Crystal record: Ba3RuO5 (Immm)

Ba3RuO5 was modelled from Ba3IrO5 (Immm; itself a constructed crystal) by replacing Ir by Ru.

PBEsol: plane-wave DFT (Quantum ESPRESSO), gave the structure
MACE-MPA-0: machine-learned potential, relaxed for itself
r2SCAN: meta-GGA DFT (GPAW), at the PBEsol geometry

Computing times, on virtual CPUs of a shared Intel Xeon server
Method | k-points | One run
PBEsol (Quantum ESPRESSO) | 9×9×9 | 5 min on 16 CPUs
MS-PBEl (VASP) | 9×9×9 | not given
r2SCAN (GPAW) | 9×9×9 | not given
MACE-MPA-0 | n/a | under 1 s on 1 CPU
PBEsol+DMFT (w2dynamics) | 10×10×10 | not given
One run is the wall time to compute the 9-atom cell from scratch, at fixed geometry with those k-points, plus any analysis of its bands, orbitals and charges, which differs between methods. DMFT's k-points and times are for primitive cells, which can have fewer atoms, and one run covers its bands and all the iterations of its loop.

PBEsol often misses the gap of magnetic compounds like this one. The density of states is a broadened average over interpolated bands, and can be 20% or more from the value at the Fermi level itself. The spins were started parallel, and another order may lie lower.

Property | Method and value
Formation energy (eV/atom) | PBEsol gives −2.217, MACE-MPA-0 gives −2.224
Spin moment per atom (μB) | PBEsol gives 0.09, r2SCAN gives 0.22
Volume per atom (Å³) | PBEsol gives 16.23, MACE-MPA-0 gives 17.25
Bulk modulus (GPa) | MACE-MPA-0 gives 83
Density of states at E_F (states/eV per atom) | PBEsol gives 0.40, r2SCAN gives 0.22

It has no band gap in PBEsol, and the states at the Fermi level are mainly Ru d and O p. Dynamical mean-field theory (PBEsol+DMFT in w2dynamics; U = 4.8 eV and J = 0.62 eV on Ru d; a static U of 8 eV on O p) describes the paramagnet at 600 K. Such results depend on U and J, and some true Mott insulators stay metals. The paramagnet is a metal whose quasiparticles are damped, so its mass enhancement is rough. It has a mass enhancement of 3.4 and unscreened d moments of up to 1.4 μB.

At 0 K, MACE-MPA-0 finds it unstable, with imaginary vibration in a supercell of 36 atoms (down to 35i cm⁻¹).

data_Ba3RuO5
_symmetry_space_group_name_H-M 'Immm'
_symmetry_Int_Tables_number 71
_cell_length_a 3.835
_cell_length_b 6.106
_cell_length_c 12.473
_cell_angle_alpha 90
_cell_angle_beta 90
_cell_angle_gamma 90
loop_
_atom_site_label
_atom_site_fract_x
_atom_site_fract_y
_atom_site_fract_z
O1 0 0.5 0
O2 0 0.2363 0.3823
Ba1 0 0 0
Ba2 0 0.5 0.2137
Ru1 0 0 0.5